Relaxed point defects in BeTe (P63mc)

Each is one defect in a periodic cell, named by the atoms that it adds and removes. Nearby atoms may have rearranged, and its site needn't be the most stable one. Unless it was free, the lattice is the bulk crystal's, which may come from another functional.

Sb in place of one Te atom (Be48SbTe47, charge -1), relaxed in r2SCAN+rVV10:
96
Lattice="0 0 13.1207 11.9143 6.8787 0 0 13.7575 0" pbc="T T T"
Be 1.977 5.729 0.009
Be 5.956 5.731 0.002
Be 9.93 5.745 0.011
Be 0.003 9.177 0.003
Be 3.975 9.172 0.004
Be 7.957 9.166 0.009
Be 1.991 12.623 0.009
Be 5.964 12.611 0.003
Be 9.943 12.609 0.01
Be 3.966 16.042 0.011
Be 7.947 16.052 0.001
Be 0.002 2.293 0.056
Sb 0 2.292 2.447
Te 5.956 5.732 2.45
Te 7.941 16.05 2.449
Te 1.977 5.737 2.452
Te 9.921 5.732 2.455
Te -0.001 9.171 2.451
Te 3.971 9.168 2.451
Te 7.942 9.162 2.453
Te 1.995 12.609 2.453
Te 5.956 12.609 2.451
Te 9.931 12.618 2.454
Te 3.971 16.043 2.455
Be 1.934 1.169 3.267
Be 3.957 4.58 3.269
Be 1.985 8.016 3.273
Be 5.957 8.03 3.273
Be 9.973 8.05 3.267
Be 11.908 11.409 3.267
Be 3.961 11.46 3.273
Be 7.948 11.456 3.269
Be 5.949 14.909 3.271
Be 9.919 14.898 3.272
Be 7.946 18.341 3.272
Be 11.911 18.351 3.269
Te 3.969 4.58 5.731
Te 7.944 4.586 5.732
Te 1.986 8.026 5.734
Te 5.958 8.026 5.733
Te 9.927 8.021 5.737
Te 0 11.47 5.731
Te 3.975 11.462 5.734
Te 7.948 11.463 5.731
Te 11.912 11.469 5.738
Te 1.989 14.902 5.738
Te 5.958 14.905 5.731
Te 9.93 14.904 5.731
Be 0.003 2.294 6.559
Be 1.979 5.728 6.562
Be 5.956 5.73 6.558
Be 9.929 5.743 6.566
Be 0.003 9.179 6.559
Be 3.974 9.171 6.563
Be 7.956 9.165 6.563
Be 1.992 12.622 6.562
Be 5.966 12.611 6.559
Be 9.941 12.609 6.566
Be 3.966 16.042 6.566
Be 7.947 16.051 6.56
Te -0.001 2.292 9.014
Te 3.971 2.294 9.016
Te 1.985 5.732 9.011
Te 5.955 5.729 9.012
Te -0.001 9.169 9.012
Te 3.971 9.17 9.015
Te 7.94 9.171 9.012
Te 1.984 12.608 9.011
Te 5.956 12.608 9.012
Te 9.926 12.611 9.015
Te 7.94 16.05 9.011
Te 9.928 19.486 9.016
Be 3.964 4.585 9.848
Be 7.939 4.585 9.845
Be 1.982 8.021 9.845
Be 5.955 8.023 9.844
Be 3.964 11.464 9.844
Be 7.939 11.462 9.847
Be 5.951 14.902 9.843
Be 9.922 14.901 9.843
Be 11.911 18.341 9.847
Be 9.921 8.022 9.852
Be 11.91 11.465 9.854
Be 1.984 14.9 9.853
Te 1.985 1.148 12.283
Te 0 4.584 12.285
Te 3.968 4.583 12.294
Te 7.943 4.587 12.29
Te 1.986 8.027 12.29
Te 5.958 8.025 12.29
Te 9.932 8.026 12.282
Te 0 11.468 12.292
Te 3.973 11.464 12.29
Te 7.947 11.465 12.292
Te 5.959 14.904 12.288
Te 9.93 14.905 12.288

Sb in place of one Te atom (Be48SbTe47, charge +1), relaxed in r2SCAN+rVV10:
96
Lattice="0 0 13.1207 11.9143 6.8787 0 0 13.7575 0" pbc="T T T"
Be 11.876 9.162 0.014
Te 3.976 2.297 2.443
Te 2 5.749 2.44
Te 5.963 5.732 2.441
Te 0.002 9.169 2.439
Te 3.966 9.194 2.438
Te 7.939 9.164 2.438
Sb 11.868 9.155 2.406
Te 5.958 12.609 2.438
Te 9.96 12.556 2.437
Te 1.952 12.659 2.438
Te 7.95 16.024 2.438
Te 9.916 19.48 2.441
Be 2.02 1.202 3.323
Be 0.091 4.562 3.312
Be 3.99 4.596 3.283
Be 2.002 8.042 3.285
Be 5.968 8.032 3.279
Be 9.969 8.024 3.287
Be 7.963 11.448 3.281
Be 3.976 11.489 3.287
Be 5.975 14.896 3.288
Be 9.957 14.883 3.283
Be 7.957 18.33 3.278
Be 11.911 18.352 3.282
Te 1.982 1.151 5.734
Te 0.001 4.584 5.732
Te 3.966 4.586 5.724
Te 1.976 8.022 5.723
Te 5.946 8.023 5.719
Te 9.911 8.016 5.729
Te 3.957 11.465 5.721
Te 7.932 11.456 5.719
Te 5.949 14.9 5.724
Te 9.924 14.893 5.718
Te 7.936 18.337 5.718
Te 11.903 18.34 5.721
Be 3.959 2.295 6.569
Be 1.976 5.726 6.57
Be 5.947 5.728 6.559
Be 9.91 5.729 6.563
Be 3.957 9.165 6.56
Be 7.927 9.161 6.562
Be 11.881 9.161 6.57
Be 1.963 12.606 6.564
Be 5.943 12.605 6.558
Be 9.911 12.599 6.561
Be 7.931 16.045 6.56
Be 11.901 16.046 6.559
Te 3.974 2.297 9.006
Te 1.992 5.737 9.007
Te 5.958 5.731 9.003
Te 3.968 9.175 9.004
Te 7.934 9.171 9.001
Te 11.906 9.169 9.005
Te 1.979 12.611 9.003
Te 5.955 12.608 9.002
Te 9.926 12.606 9
Te 7.941 16.044 9.004
Te 11.91 16.048 9.003
Te 9.925 19.479 9.002
Be 1.991 1.151 9.834
Be 0.009 4.591 9.833
Be 3.975 4.588 9.841
Be 1.986 8.031 9.837
Be 5.955 8.024 9.837
Be 9.919 8.016 9.831
Be 3.97 11.469 9.838
Be 7.944 11.461 9.837
Be 5.959 14.899 9.837
Be 9.931 14.899 9.837
Be 7.943 18.339 9.837
Be 11.912 18.342 9.839
Te 1.968 1.151 12.269
Te 3.958 4.581 12.286
Te 1.972 8.024 12.282
Te 5.939 8.024 12.283
Te 9.908 8.015 12.262
Te 3.948 11.468 12.286
Te 7.928 11.458 12.282
Te 11.905 11.46 12.266
Te 5.944 14.898 12.283
Te 9.918 14.892 12.284
Te 7.93 18.334 12.282
Te 11.9 18.34 12.283
Be 3.948 2.285 13.117
Be 1.965 5.727 13.115
Be 5.941 5.726 13.116
Be 9.907 5.729 13.118
Be 3.951 9.171 13.116
Be 7.928 9.16 13.116
Be 1.956 12.623 13.115
Be 5.939 12.604 13.114
Be 9.919 12.591 13.114
Be 7.927 16.04 13.115
Be 11.897 16.046 13.115

Sb in place of one Te atom (Be48SbTe47, atomic moments summing to 0.6 μB), loosely relaxed in r2SCAN+rVV10:
96
Lattice="0 0 13.1207 11.9143 6.8787 0 0 13.7575 0" pbc="T T T"
Be 3.957 2.291 -0.001
Be 5.955 5.733 -0.001
Be 9.917 5.737 0.001
Be 11.898 9.168 0.019
Te 3.972 2.297 2.446
Te 1.995 5.733 2.445
Te 5.957 5.731 2.447
Te 0.004 9.167 2.446
Te 3.966 9.183 2.445
Te 7.94 9.167 2.444
Sb 11.891 9.17 2.414
Te 1.971 12.646 2.443
Te 5.956 12.614 2.445
Te 9.95 12.58 2.445
Te 7.946 16.036 2.445
Te 9.925 19.481 2.449
Be 1.998 1.189 3.312
Be 0.058 4.558 3.305
Be 3.979 4.589 3.281
Be 1.992 8.024 3.281
Be 5.962 8.031 3.277
Be 9.964 8.028 3.283
Be 0 11.469 3.277
Be 3.97 11.478 3.284
Be 7.953 11.454 3.277
Be 5.961 14.903 3.283
Be 9.942 14.889 3.282
Be 7.95 18.336 3.277
Te 1.986 1.153 5.739
Te 0.008 4.588 5.739
Te 3.972 4.588 5.729
Te 1.984 8.025 5.728
Te 5.95 8.026 5.725
Te 9.922 8.021 5.738
Te 3.966 11.472 5.728
Te 7.943 11.459 5.724
Te 5.949 14.901 5.728
Te 9.931 14.898 5.727
Te 7.94 18.336 5.726
Te 11.907 18.345 5.725
Be 3.967 2.298 6.567
Be 1.987 5.732 6.568
Be 5.957 5.733 6.558
Be 9.92 5.735 6.565
Be -0.001 9.174 6.558
Be 3.968 9.175 6.558
Be 7.94 9.165 6.562
Be 11.901 9.17 6.572
Be 1.975 12.614 6.563
Be 5.959 12.608 6.558
Be 9.929 12.605 6.562
Be 7.94 16.045 6.557
Te -0.001 2.293 9.014
Te 3.975 2.299 9.009
Te 1.993 5.736 9.01
Te 5.96 5.733 9.006
Te 0.002 9.17 9.006
Te 3.968 9.178 9.006
Te 7.935 9.171 9.007
Te 1.984 12.61 9.007
Te 5.958 12.613 9.006
Te 9.927 12.613 9.007
Te 7.942 16.045 9.004
Te 9.924 19.484 9.008
Be 0.003 4.592 9.838
Be 3.973 4.589 9.843
Be 1.986 8.027 9.84
Be 5.95 8.026 9.839
Be 9.92 8.02 9.834
Be 3.97 11.469 9.841
Be 7.942 11.463 9.839
Be 1.99 14.905 9.839
Be 5.955 14.904 9.84
Be 9.928 14.903 9.841
Be 7.939 18.337 9.84
Be 11.91 18.342 9.839
Te 1.978 1.15 12.275
Te -0.001 4.585 12.274
Te 3.97 4.586 12.289
Te 1.981 8.025 12.288
Te 5.946 8.028 12.287
Te 9.921 8.02 12.267
Te 3.965 11.476 12.29
Te 7.942 11.458 12.285
Te 5.947 14.904 12.288
Te 9.93 14.896 12.29
Te 7.936 18.334 12.287
Te 11.905 18.347 12.286
Be 1.979 5.729 13.119
Be 3.964 9.179 13.117
Be 7.944 9.161 13.119
Be 1.973 12.624 13.117
Be 5.96 12.611 13.117
Be 9.934 12.598 13.119
Be 7.94 16.041 13.117
Be 11.913 16.055 13.118
